Relaxed structures: amorphous SiO2/HfO2 with an oxide layer of 75% Mo and 25% Ga

Each slab has the added oxide between SiO2 below and HfO2 above. Learned potentials melted, quenched and relaxed it. DFT then relaxed only its middle, for up to 12 steps.

A slab (Ga2Hf24Mo6O117Si24), relaxed in r2SCAN:
173
Lattice="10.5 0 0 0 10.5 0 0 0 30" pbc="T T F"
O 7.79 6.24 5.132
O 10.41 6.859 5.122
O 4.939 6.402 5.184
O 6.233 4.165 5.357
O 9.533 4.225 5.462
O 2.525 7.428 5.507
O 0.733 9.463 5.493
O 2.498 0.951 5.672
Si 6.339 5.727 5.687
Si 9.263 5.832 5.714
O 10.414 1.648 5.778
O 7.831 2.153 5.754
Si 0.988 7.881 5.842
O 5.089 1.95 5.916
Si 1.001 0.464 6.12
Si 6.422 2.822 6.224
Si 9.294 2.764 6.188
Si 3.802 6.824 6.299
Si 3.625 1.691 6.583
O 2.949 3.075 7.07
O 3.467 5.588 7.332
O 6.349 5.993 7.294
O 9.305 6.053 7.339
O 4.55 7.909 7.264
O 0.857 7.606 7.445
O 0.977 0.293 7.726
O 1.061 4.887 7.681
O 3.947 0.714 7.817
O 9.174 3.035 7.811
O 6.599 3.22 7.811
O 7.126 8.416 7.769
Si 2.572 4.368 7.944
Si 5.906 7.375 7.999
Si 0.24 6.236 8.074
O 9.079 9.995 8.457
O 6.504 0.295 8.562
Si 7.905 3.385 8.789
Si 7.565 9.588 8.787
Si 4.979 0.498 9.04
Si 0.061 10.394 8.995
O 2.665 4.033 9.534
O 8.062 4.851 9.558
O 10.389 6.284 9.633
O 5.625 7.225 9.603
O 4.674 9.616 9.814
O 10.392 1.219 9.85
O 8.015 2.338 10.048
O 0.707 9.288 9.992
O 4.918 1.736 10.093
O 10.198 3.731 10.336
O 7.267 9.093 10.319
Si 9.451 5.167 10.368
Si 5.722 8.567 10.519
Si 9.529 2.279 10.662
Si 2.329 3.773 11.115
O 1.617 2.365 11.506
Si 1.199 9.115 11.539
O 2.804 9.01 11.616
Si 4.736 2.023 11.674
O 1.687 5.131 11.745
O 3.808 3.401 11.777
O 5.478 5.642 11.903
O 9.541 5.665 11.909
O 0.681 7.693 12.121
O 5.313 8.63 12.08
O 9.672 1.95 12.236
O 4.243 0.634 12.349
Si 0.546 6.108 12.427
O 0.815 10.428 12.416
O 5.961 2.69 12.516
Si 4.02 9.528 12.518
Si 0.725 1.549 12.638
Mo 5.439 4.465 13.104
O 0.681 5.862 14.016
O 1.18 2.033 14.064
O 4.081 4.728 14.082
O 3.691 9.201 14.093
O 6.848 4.988 14.297
O 4.184 1.181 15.064
Mo 3.726 10.185 15.675
Ga 1.445 2.131 15.837
Mo 0.768 5.947 15.881
O 10.124 7.294 16.008
O 1.98 0.243 16.141
O 0.63 4.136 16.128
Mo 6.618 4.982 16.137
O 2.381 6.494 16.223
O 5.838 3.398 16.274
O 5.385 6.228 16.429
O 5.261 9.774 16.507
O 10.151 1.999 16.564
O 8.279 4.882 16.72
O 2.866 2.637 16.816
O 10.073 9.617 16.959
O 7.709 0.506 17.127
O 7.668 8.056 17.079
O 3.003 8.861 17.311
Mo 9.414 0.691 17.63
Hf 4.346 3.396 17.721
Hf 3.808 7.036 17.831
Ga 1.403 9.706 17.795
Hf 9.957 3.821 17.945
O 0.072 5.804 17.854
Hf 9.415 7.678 17.977
Hf 6.608 9.374 18.006
O 3.384 5.023 18.261
O 6.166 4.829 18.415
O 0.639 0.618 18.733
O 5.41 7.82 18.672
O 8.999 2.05 18.852
O 0.701 8.325 18.876
O 8.482 9.566 19.044
O 1.033 3.416 19.127
O 4.888 2.36 19.231
O 8.667 4.316 19.438
O 8.143 6.757 19.407
O 3.094 7.016 19.718
O 5.209 10.073 19.713
Hf 2.077 5.022 19.921
Mo 7.052 5.393 19.867
O 0.77 6.189 20.73
Hf 4.958 8.225 20.736
Hf 4.931 1.238 20.806
Hf 8.562 2.721 20.845
O 5.825 6.31 20.757
Hf 1.358 8.008 20.831
O 2.961 1.137 20.938
O 7.144 1.176 20.917
Hf 1.213 2.064 20.885
Hf 8.481 10.055 20.986
O 9.888 1.081 21.099
O 2.811 3.853 21.238
O 6.933 4.024 21.213
O 10.296 3.569 21.427
O 3.175 8.901 21.389
O 6.75 8.976 21.402
O 10.176 8.985 21.38
O 1.435 2.453 23.001
O 4.933 2.451 23.001
O 8.434 2.452 23.002
O 1.432 7.702 23.002
O 4.935 7.702 23.004
O 8.434 7.702 23.004
O 1.438 4.978 23.194
O 4.934 4.977 23.197
O 8.435 4.975 23.201
O 1.435 10.227 23.197
O 4.937 10.227 23.197
O 8.434 10.226 23.201
Hf 3.185 3.863 23.486
Hf 6.683 3.864 23.486
Hf 10.186 3.863 23.485
Hf 3.185 9.114 23.486
Hf 6.684 9.113 23.491
Hf 10.185 9.113 23.488
Hf 1.436 1.2 24.584
Hf 4.936 1.198 24.584
Hf 8.435 1.198 24.586
Hf 1.437 6.447 24.584
Hf 4.934 6.448 24.587
Hf 8.436 6.448 24.587
O 3.186 0.051 25.011
O 6.684 0.051 25.015
O 10.186 0.05 25.011
O 3.185 2.491 24.957
O 6.681 2.49 24.956
O 10.186 2.49 24.955
O 3.186 5.3 25.013
O 6.683 5.301 25.011
O 10.188 5.298 25.01
O 3.181 7.741 24.956
O 6.684 7.74 24.962
O 10.185 7.738 24.959

A slab (Ga2Hf24Mo6O117Si24), relaxed in r2SCAN:
173
Lattice="10.5 0 0 0 10.5 0 0 0 30" pbc="T T F"
O 7.074 5.351 5.106
O 8.519 3.264 5.177
O 4.987 6.878 5.266
O 9.658 9.838 5.298
O 0.181 1.954 5.446
O 5.812 2.971 5.544
O 0.359 4.674 5.458
O 2.232 6.563 5.536
O 10.15 7.222 5.469
O 7.643 7.976 5.547
O 3.707 4.437 5.581
Si 7.146 3.866 5.775
Si 6.57 6.749 5.757
Si 9.993 3.36 5.869
Si 3.713 6.039 5.929
Si 0.732 6.16 6.037
Si 9.18 8.419 5.973
Si 0.029 0.477 6.097
O 3.584 1.677 6.189
Si 4.358 3.107 6.278
O 1.559 10.446 6.306
Si 2.772 0.63 7.148
O 6.54 6.491 7.345
O 7.267 3.893 7.399
O 9.779 0.637 7.542
O 9.819 3.483 7.48
O 3.912 6.239 7.533
O 9.44 8.628 7.592
O 0.684 6.24 7.668
O 3.672 9.899 7.749
O 4.418 3.445 7.848
O 2.139 1.494 8.376
Si 8.556 4.02 8.354
Si 5.299 6.483 8.357
Si 9.726 9.904 8.618
O 8.817 5.601 8.677
Si 10.31 6.213 9.037
O 5.201 7.992 8.984
Si 4.218 9.271 9.148
Si 4.491 3.912 9.376
O 5.433 5.257 9.431
O 0.579 10.167 9.512
O 8.399 3.077 9.646
O 8.434 10.03 9.611
Si 1.38 1.088 9.743
O 4.939 0.011 9.918
O 3.027 4.307 9.896
O 9.977 7.571 9.877
O 2.938 8.794 10.013
O 0.757 5.428 10.112
O 0.336 2.198 10.249
O 4.922 2.628 10.28
O 2.645 1.047 10.78
Si 4.305 1.22 10.798
Si 9.363 2.549 10.842
Si 2.171 5.225 10.889
Si 8.324 10.195 11.233
O 3.035 6.567 11.268
Si 10.084 7.737 11.509
Si 2.628 8.134 11.457
O 8.763 1.225 11.552
O 9.49 3.744 11.882
O 1.093 8.097 11.864
O 9.264 9.061 11.898
O 6.914 9.934 12.008
O 1.927 4.489 12.3
O 9.639 6.396 12.281
O 4.492 1.013 12.387
O 3.304 9.123 12.583
O 1.248 0.275 13
Si 9.334 4.938 12.952
Mo 2.895 0.369 13.293
O 2.683 2.342 13.535
Si 6.86 9.332 13.53
O 7.882 4.945 13.592
O 7.118 7.776 13.592
Mo 1.729 3.82 14.07
O 0.014 4.574 14.051
O 5.422 9.665 14.261
O 8.054 10.128 14.392
Ga 7.242 6.284 14.591
O 1.333 8.103 14.768
O 8.732 2.372 15.024
O 2.637 4.961 15.032
O 3.077 0.202 15.145
Mo 8.951 0.787 15.527
O 1.357 2.865 15.629
O 0.186 0.555 15.814
O 5.935 6.025 15.767
O 8.82 6.481 15.781
Mo 4.929 10.109 16.034
O 5.859 0.992 16.184
Mo 1.692 7.791 16.381
O 3.456 7.612 16.553
O 0.865 6.235 16.891
O 5.744 8.817 16.888
O 8.249 0.59 17.149
Hf 1.878 1.102 17.08
Hf 1.966 4.32 17.128
O 1.259 9.282 17.319
O 3.196 2.607 17.438
Hf 5.149 6.569 17.43
O 3.784 5.052 17.514
Mo 8.905 6.703 17.527
O 3.686 10.391 17.525
O 7.256 6.967 17.891
O 0.643 2.836 17.987
O 9.636 8.209 18.044
O 6.234 2.494 18.411
Hf 4.625 3.477 18.719
Hf 7.449 1.046 18.93
O 9.255 5.438 18.882
O 5.728 5.2 19.008
O 1.72 0.518 19.053
O 1.615 4.956 19.107
O 4.945 7.658 19.308
Hf 4.231 9.492 19.348
Hf 0.469 9.235 19.461
O 5.989 10.373 19.481
Hf 10.386 3.732 19.599
O 2.323 8.143 19.639
O 9.127 10.386 19.683
O 8.703 2.454 19.918
O 3.689 2.663 20.258
Hf 1.942 6.346 20.585
O 0.079 7.596 20.57
Hf 5.772 6.312 20.682
Hf 2.362 1.349 20.808
Hf 8.889 6.481 20.842
O 7.352 7.626 20.752
Ga 9.684 1.164 20.947
O 0.619 2.421 20.93
O 3.796 5.628 21.094
O 3.651 10.253 21.1
O 0.233 5.099 21.2
O 7.402 5.088 21.224
O 0.584 10.309 21.252
O 2.12 1.032 22.84
O 5.625 1.029 22.839
O 9.122 1.032 22.843
O 2.119 6.283 22.841
O 5.624 6.279 22.836
O 9.125 6.28 22.837
O 2.123 3.753 23.036
O 5.623 3.752 23.029
O 9.124 3.752 23.038
O 2.122 9.005 23.038
O 5.624 9.001 23.032
O 9.122 9.003 23.033
Hf 0.373 4.868 23.325
Hf 3.873 4.867 23.32
Hf 7.374 4.866 23.319
Hf 0.371 10.119 23.325
Hf 3.874 10.117 23.322
Hf 7.373 10.118 23.323
Hf 2.123 2.28 24.425
Hf 5.623 2.281 24.422
Hf 9.122 2.281 24.429
Hf 2.122 7.531 24.426
Hf 5.623 7.529 24.422
Hf 9.122 7.53 24.422
O 0.372 0.986 24.8
O 3.872 0.984 24.794
O 7.373 0.986 24.799
O 3.874 3.426 24.848
O 7.369 3.429 24.849
O 0.371 6.236 24.799
O 3.875 6.234 24.795
O 7.374 6.235 24.792
O 3.874 8.676 24.849
O 7.372 8.677 24.85
O 0.373 3.429 24.852
O 0.37 8.678 24.85

A slab (Ga2Hf24Mo6O117Si24), relaxed in r2SCAN:
173
Lattice="10.5 0 0 0 10.5 0 0 0 30" pbc="T T F"
O 1.726 0.815 5.172
O 8.563 4.352 5.226
O 8.873 7.211 5.305
O 9.904 9.843 5.293
O 4.494 1.259 5.371
O 7.326 1.817 5.496
O 9.898 2.016 5.53
O 2.766 3.223 5.553
Si 0.227 0.651 5.834
O 5.592 3.574 5.777
O 6.58 5.995 5.834
Si 2.967 1.622 5.864
Si 8.563 2.838 5.911
Si 8.208 5.837 5.881
Si 5.797 2.002 6.039
O 1.761 5.754 6.058
Si 9.53 8.482 6.121
Si 2.728 4.519 6.507
Si 5.654 4.928 6.643
O 0.451 7.987 6.675
O 4.114 5.325 6.768
Si 1.43 6.865 7.209
O 8.553 8.902 7.334
O 0.432 0.506 7.45
O 2.876 1.287 7.458
O 8.455 3.114 7.525
O 8.64 5.703 7.452
O 5.712 1.647 7.61
O 2.737 7.598 7.839
O 2.188 3.916 7.922
O 6.353 4.644 8.089
Si 7.969 4.474 8.299
Si 1.719 0.686 8.433
O 0.811 6.047 8.461
Si 8.082 9.222 8.831
O 6.681 10.021 8.752
Si 6.219 1.067 9.044
O 1.806 9.701 9.06
Si 1.58 4.792 9.162
Si 2.722 8.4 9.258
O 9.222 10.098 9.63
O 1.619 1.656 9.718
O 7.98 7.845 9.744
O 4.166 8.989 9.656
O 7.321 1.982 9.837
O 8.262 4.645 9.811
O 2.953 5.171 9.956
O 5.016 0.905 10.124
O 0.421 4.288 10.198
O 2.218 7.532 10.56
Si 4.365 10.108 10.829
Si 9.463 4.583 10.865
Si 2.987 6.226 11.192
Si 9.494 10.201 11.239
Si 1.754 1.206 11.282
Si 8.4 7.452 11.286
Si 7.808 2.138 11.421
O 3.007 0.184 11.511
O 9.293 6.081 11.52
O 0.423 0.347 11.644
O 9.036 3.228 11.659
O 4.447 6.732 11.684
O 8.359 0.674 11.85
O 9.296 8.7 11.85
O 5.254 9.316 11.935
O 1.958 2.58 12.116
O 7.008 7.314 12.13
O 6.59 2.538 12.343
O 2.221 5.381 12.356
Si 5.479 7.769 12.402
Si 2.556 3.871 12.927
O 4.137 3.8 13.079
Ga 5.388 2.655 13.616
O 5.167 7.738 14.014
O 4.364 1.157 14.102
O 1.763 3.831 14.352
O 9.148 1.176 14.532
O 9.239 4.041 14.744
O 1.555 0.626 14.834
O 2.368 7.345 14.9
O 6.543 3.11 15.152
O 7.372 5.978 15.204
O 4.237 5.478 15.321
Mo 3.999 7.143 15.361
O 10.371 9.238 15.361
Mo 3.258 0.66 15.461
O 10.48 6.226 15.547
O 3.789 9.548 15.631
Mo 10.231 0.772 15.725
Mo 7.807 4.426 15.675
Hf 0.669 4.258 15.816
O 4.17 2.519 16.073
O 0.275 2.358 16.372
Mo 0.005 7.784 16.363
Mo 5.561 2.76 17.113
O 9.219 0.391 17.193
O 2.76 0.913 17.23
O 6.566 1.291 17.226
O 6.101 4.435 17.203
O 2.028 4.579 17.213
O 4.117 7.427 17.245
O 8.798 4.427 17.293
O 1.368 7.872 17.429
O 9.083 7.809 17.456
O 4.406 2.651 18.687
Hf 8.024 0.901 18.82
Hf 3.102 8.098 18.771
Hf 2.862 4.331 18.948
O 6.838 9.609 18.921
O 4.199 9.831 18.953
O 7.083 2.917 19.05
Ga 8.215 4.474 19.084
O 1.697 9.711 19.096
Hf 2.898 0.895 19.236
O 1.78 2.676 19.168
O 7.342 6.177 19.204
O 2.234 6.237 19.296
Hf 8.172 8.111 19.283
O 9.447 2.005 19.634
O 9.166 9.913 19.758
O 9.85 4.659 20.039
O 4.571 4.659 20.155
O 4.558 7.719 20.232
O 9.856 7.621 20.263
Hf 5.671 2.755 20.527
Hf 5.537 9.749 20.468
Hf 0.379 2.813 20.571
Hf 0.7 6.191 20.595
Hf 5.832 6.173 20.59
Hf 0.429 9.54 20.583
O 4.357 1.089 20.727
O 6.896 0.961 20.855
O 1.419 0.922 21.002
O 1.756 4.418 21.039
O 6.982 8.031 21.048
O 6.94 4.408 21.128
O 1.718 7.985 21.104
O 0.508 2.704 22.682
O 5.757 2.704 22.688
O 0.506 6.206 22.683
O 5.755 6.207 22.688
O 0.505 9.704 22.683
O 5.754 9.705 22.689
O 3.036 2.705 22.881
O 8.285 2.706 22.885
O 3.034 6.205 22.882
O 8.283 6.208 22.886
O 3.033 9.706 22.883
O 8.282 9.706 22.886
Hf 1.922 0.956 23.166
Hf 7.171 0.956 23.174
Hf 1.923 4.454 23.167
Hf 7.173 4.456 23.172
Hf 1.921 7.955 23.167
Hf 7.169 7.957 23.175
Hf 4.508 2.704 24.272
Hf 9.76 2.705 24.27
Hf 4.506 6.204 24.272
Hf 9.759 6.206 24.27
Hf 4.505 9.705 24.273
Hf 9.758 9.705 24.27
O 0.553 0.956 24.637
O 5.802 0.955 24.645
O 0.554 4.453 24.637
O 5.803 4.455 24.642
O 0.553 7.956 24.64
O 5.801 7.955 24.647
O 3.361 0.956 24.695
O 8.613 0.956 24.698
O 3.362 4.455 24.696
O 8.614 4.458 24.697
O 3.361 7.955 24.694
O 8.614 7.957 24.699

A slab (Ga2Hf24Mo6O117Si24), relaxed in r2SCAN:
173
Lattice="10.5 0 0 0 10.5 0 0 0 30" pbc="T T F"
O 9.453 1.031 5.188
O 2.692 1.472 5.201
O 0.976 9.902 5.18
O 3.265 4.152 5.423
O 4.354 6.725 5.446
O 9.105 8.671 5.387
O 3.424 9.337 5.373
O 8.498 3.562 5.57
Si 9.963 10.041 5.7
O 0.69 3.065 5.819
Si 2.359 10.477 5.795
O 5.934 4.643 5.858
O 8.193 6.123 5.914
Si 9.647 2.476 5.983
Si 2.338 2.895 5.951
Si 4.397 5.188 6.061
Si 4.208 8.184 6.193
Si 7.524 4.675 6.298
Si 8.807 7.499 6.52
O 5.645 8.907 6.472
O 9.979 10.101 7.322
O 2.252 0.192 7.428
O 10.143 7.243 7.383
O 9.347 2.107 7.546
O 2.799 2.696 7.507
O 3.351 7.867 7.546
O 3.961 5.355 7.63
O 7.769 8.031 7.627
O 7.481 0.161 7.674
Si 6.704 9.219 7.657
O 7.533 4.379 7.885
Si 9.003 0.622 8.103
Si 2.952 1.328 8.372
Si 3.072 6.487 8.382
O 1.5 6.109 8.515
O 4.458 0.77 8.636
Si 0.344 7.229 8.851
O 5.854 9.11 9.055
Si 7.628 3.906 9.493
O 1.228 8.449 9.498
O 9.306 0.536 9.64
O 2.238 1.726 9.727
Si 4.876 10.175 9.766
O 6.416 2.85 9.915
O 3.586 6.795 9.884
O 9.658 7.059 9.971
O 9.08 3.42 10.171
O 7.288 5.271 10.238
O 3.109 4.335 10.254
O 3.482 9.603 10.359
Si 2.601 2.89 10.786
Si 1.978 9.172 10.753
O 5.7 0.483 10.903
Si 3.645 5.652 11.022
Si 9.907 0.164 11.08
O 1.001 10.412 11.132
Si 5.629 2.093 11.158
Si 8.924 7.709 11.288
O 1.129 3.113 11.427
O 7.33 7.439 11.422
O 4.029 2.398 11.457
Si 9.985 3.053 11.534
O 9.161 9.294 11.47
O 5.129 5.732 11.593
Si 6.728 5.92 11.592
O 9.595 1.495 11.956
O 2.093 8.364 12.156
O 2.659 5.87 12.292
O 6.433 2.446 12.51
O 9.611 7.02 12.591
O 9.694 3.994 12.788
O 7.174 5.291 12.97
Si 2.493 7.199 13.195
O 7.845 10.369 13.773
Ga 7.119 1.565 13.863
Ga 8.335 4.329 13.901
O 3.924 7.481 13.972
O 1.382 7.017 14.352
Hf 9.938 7.016 14.444
O 2.911 3.386 14.699
O 8.047 2.817 14.929
O 9.219 8.687 15.145
O 8.746 5.614 15.248
O 5.925 5.789 15.233
O 6.289 8.544 15.325
Mo 7.64 9.605 15.408
O 6.479 0.901 15.509
Mo 4.553 6.845 15.632
O 3.306 5.806 16.057
O 2.758 1.018 16.236
Mo 2.629 2.897 16.277
O 3.414 8.659 16.261
O 0.214 0.556 16.691
Hf 7.532 2.028 16.849
O 1.032 3.545 16.86
Hf 7.288 5.835 16.852
O 8.03 10.341 17.082
O 6.615 3.792 17.178
O 3.959 3.375 17.316
O 5.39 7.005 17.35
Mo 3.382 10.06 17.285
O 8.135 7.542 17.366
O 4.96 0.278 17.508
O 9.176 4.926 17.71
O 9.334 2.265 17.826
Mo 0.075 0.562 18.367
Mo 10.343 3.903 18.491
O 2.101 0.005 18.622
O 10.479 9.236 18.575
O 6.712 1.831 18.834
Hf 5.461 3.7 18.942
O 6.761 5.553 18.918
Hf 8.518 8.686 18.906
O 3.916 8.937 18.875
O 0.944 2.134 19.141
O 1.06 5.057 19.065
O 6.502 8.954 19.317
Hf 5.301 7.199 19.447
O 4.192 5.194 19.482
Hf 5.361 0.186 19.616
O 9.024 0.451 19.613
O 4.264 2.189 19.667
O 8.973 7.137 20.008
O 9.278 3.743 20.1
Hf 7.961 1.949 20.518
Hf 2.502 8.992 20.547
Hf 2.504 1.785 20.579
Hf 2.506 5.602 20.582
Hf 7.959 5.583 20.576
O 3.784 7.326 20.731
O 6.677 3.66 20.82
O 3.847 0.041 20.892
O 1.302 0.154 21.049
O 1.353 7.247 20.969
O 6.657 0.522 21.059
O 1.887 3.684 21.074
O 6.474 6.861 21.054
O 2.603 1.948 22.672
O 7.854 1.947 22.673
O 2.603 5.442 22.67
O 7.852 5.444 22.675
O 2.601 8.947 22.667
O 7.85 8.945 22.672
O 5.325 1.943 22.861
O 0.075 1.951 22.868
O 0.073 5.446 22.866
O 5.324 5.44 22.866
O 0.073 8.947 22.868
O 5.323 8.941 22.864
Hf 1.189 0.198 23.154
Hf 6.44 0.193 23.154
Hf 1.192 3.698 23.156
Hf 6.442 3.692 23.154
Hf 1.187 7.196 23.151
Hf 6.438 7.192 23.155
Hf 3.857 1.942 24.255
Hf 9.106 1.947 24.259
Hf 3.854 5.439 24.256
Hf 9.105 5.444 24.259
Hf 3.852 8.941 24.253
Hf 9.102 8.945 24.258
O 2.559 0.193 24.627
O 7.808 0.196 24.63
O 2.562 3.696 24.631
O 7.811 3.696 24.631
O 2.558 7.197 24.623
O 7.807 7.198 24.63
O 5.001 0.192 24.677
O 10.25 0.197 24.679
O 5.004 3.688 24.68
O 10.254 3.698 24.684
O 4.999 7.19 24.679
O 10.25 7.194 24.68

A slab (Ga2Hf24Mo6O117Si24), relaxed in r2SCAN:
173
Lattice="10.5 0 0 0 10.5 0 0 0 30" pbc="T T F"
O 9.097 1.572 5.085
O 8.231 4.339 5.174
O 7.171 6.848 5.176
O 8.261 9.441 5.231
O 0.413 10.182 5.475
Si 9.341 0.075 5.737
O 5.529 4.785 5.846
O 3.192 10.084 5.826
Si 8.939 3.014 5.877
Si 7.1 5.345 5.856
Si 7.196 8.347 5.863
O 5.653 8.899 5.881
O 5.599 0.946 6.06
O 2.897 3.779 6.299
O 10.487 3.394 6.388
Si 4.717 10.113 6.446
Si 1.708 10.411 6.458
O 1.726 1.472 6.897
O 7.702 2.66 6.901
Si 4.393 4.19 6.904
Si 1.526 3.075 6.962
Si 6.295 1.896 7.198
O 9.164 0.213 7.354
O 7.541 5.536 7.415
O 7.702 8.119 7.393
O 5.116 2.912 7.6
O 1.435 9.415 7.715
O 3.373 7.643 8.006
O 4.138 5.215 8.137
O 4.487 10.1 8.055
O 6.744 0.899 8.389
Si 7.386 6.855 8.359
O 1.603 3.578 8.495
Si 8.28 0.438 8.675
Si 2.205 8.49 8.756
Si 4.282 6.596 8.886
O 5.848 6.997 8.858
O 9.292 1.44 9.49
O 8.383 6.683 9.582
O 1.214 7.584 9.615
Si 4.428 10.097 9.68
O 8.041 9.779 9.777
O 3.043 9.262 9.947
Si 1.601 3.756 10.091
O 3.539 6.525 10.334
O 1.119 5.241 10.441
O 3.818 0.864 10.548
O 5.636 9.418 10.492
O 1.071 0.22 10.56
O 3.108 3.646 10.607
Si 10.355 1.329 10.714
Si 1.94 6.583 10.701
O 0.594 2.736 10.804
Si 8.59 6.012 11.019
Si 7.052 10.011 11.067
O 9.099 4.449 11.196
Si 2.462 0.202 11.427
O 6.691 1.011 11.546
O 9.6 6.974 11.802
Ga 3.646 2.565 11.875
O 7.226 5.653 11.897
O 9.559 0.899 12.063
O 1.691 7.056 12.223
O 7.886 9.332 12.283
O 2.379 1.429 12.517
Si 8.134 4.393 12.548
O 2.945 9.556 12.526
O 5.159 2.875 12.655
O 0.075 9.089 12.706
Si 0.24 7.473 12.821
Si 9.267 10.013 12.84
Si 6.412 1.907 12.912
O 7.648 2.963 13.011
O 8.909 5.089 13.784
O 6.245 1.016 14.219
O 3.97 5.234 14.244
O 7.194 7.156 14.319
O 0.038 7.017 14.357
Mo 3.072 10.007 14.375
O 9.101 10.263 14.429
O 4.458 9.209 15.013
O 3.5 1.076 15.051
Mo 8.492 6.418 15.052
O 10.316 3.549 15.232
O 1.671 9.329 15.212
Mo 3.523 5.497 15.843
O 2.579 6.985 15.948
Hf 5.378 0.695 16.098
O 9.088 7.799 16.097
O 7.832 5.221 16.227
Mo 8.764 10.324 16.223
O 2.353 4.207 16.289
Hf 0.674 7.777 16.44
O 7.065 9.89 16.448
O 8.752 1.472 16.495
O 5.821 2.569 16.668
Mo 0.469 3.811 16.745
Ga 6.534 4.202 16.904
O 5.04 5.416 16.893
O 0.254 5.821 16.952
O 10.259 9.618 17.13
O 0.779 2.162 17.308
O 4.333 0.783 17.751
O 9.578 3.908 18.15
O 1.156 7.739 18.54
O 6.604 4.035 18.724
O 6.798 0.899 18.759
O 3.7 7.231 18.77
O 6.505 7.156 18.809
Hf 5.27 2.139 18.881
O 9.217 7.577 18.946
O 4.108 3.926 19.035
O 1.564 0.386 19.081
O 9.422 0.568 19.079
O 1.281 4.146 19.062
Hf 10.334 5.848 19.098
Hf 5.045 5.878 19.193
Hf 10.45 2.28 19.274
Hf 10.317 9.272 19.313
Hf 2.509 7.473 20.297
Hf 7.604 7.582 20.342
Hf 7.713 0.477 20.419
O 3.645 1.845 20.383
Hf 2.684 3.961 20.423
O 8.832 5.563 20.368
Mo 2.568 0.392 20.527
O 8.897 2.505 20.532
Hf 7.589 4.013 20.492
O 3.579 9.489 20.463
O 1.011 6.075 20.749
O 8.893 9.267 20.7
O 3.579 5.757 20.776
O 1.191 2.227 20.893
O 6.259 2.317 20.86
O 6.285 5.725 20.917
O 1.135 9.236 20.902
O 6.445 9.308 20.884
O 2.242 0.532 22.529
O 7.494 0.539 22.536
O 2.244 4.036 22.531
O 7.494 4.03 22.536
O 2.243 7.534 22.535
O 7.493 7.534 22.535
O 4.966 0.535 22.725
O 10.215 0.533 22.725
O 4.966 4.033 22.729
O 10.216 4.035 22.727
O 4.967 7.533 22.73
O 10.215 7.534 22.729
Hf 0.83 2.284 23.011
Hf 6.083 2.284 23.021
Hf 0.831 5.785 23.017
Hf 6.08 5.783 23.019
Hf 0.831 9.284 23.015
Hf 6.081 9.285 23.017
Hf 3.494 0.532 24.115
Hf 8.746 0.533 24.119
Hf 3.494 4.032 24.117
Hf 8.746 4.033 24.12
Hf 3.495 7.532 24.118
Hf 8.745 7.533 24.119
O 2.2 2.285 24.485
O 4.641 2.281 24.543
O 7.451 2.287 24.499
O 9.894 2.283 24.54
O 2.2 5.784 24.492
O 4.642 5.782 24.543
O 7.451 5.785 24.492
O 9.893 5.784 24.543
O 2.2 9.288 24.49
O 4.641 9.283 24.541
O 7.451 9.287 24.49
O 9.893 9.284 24.543
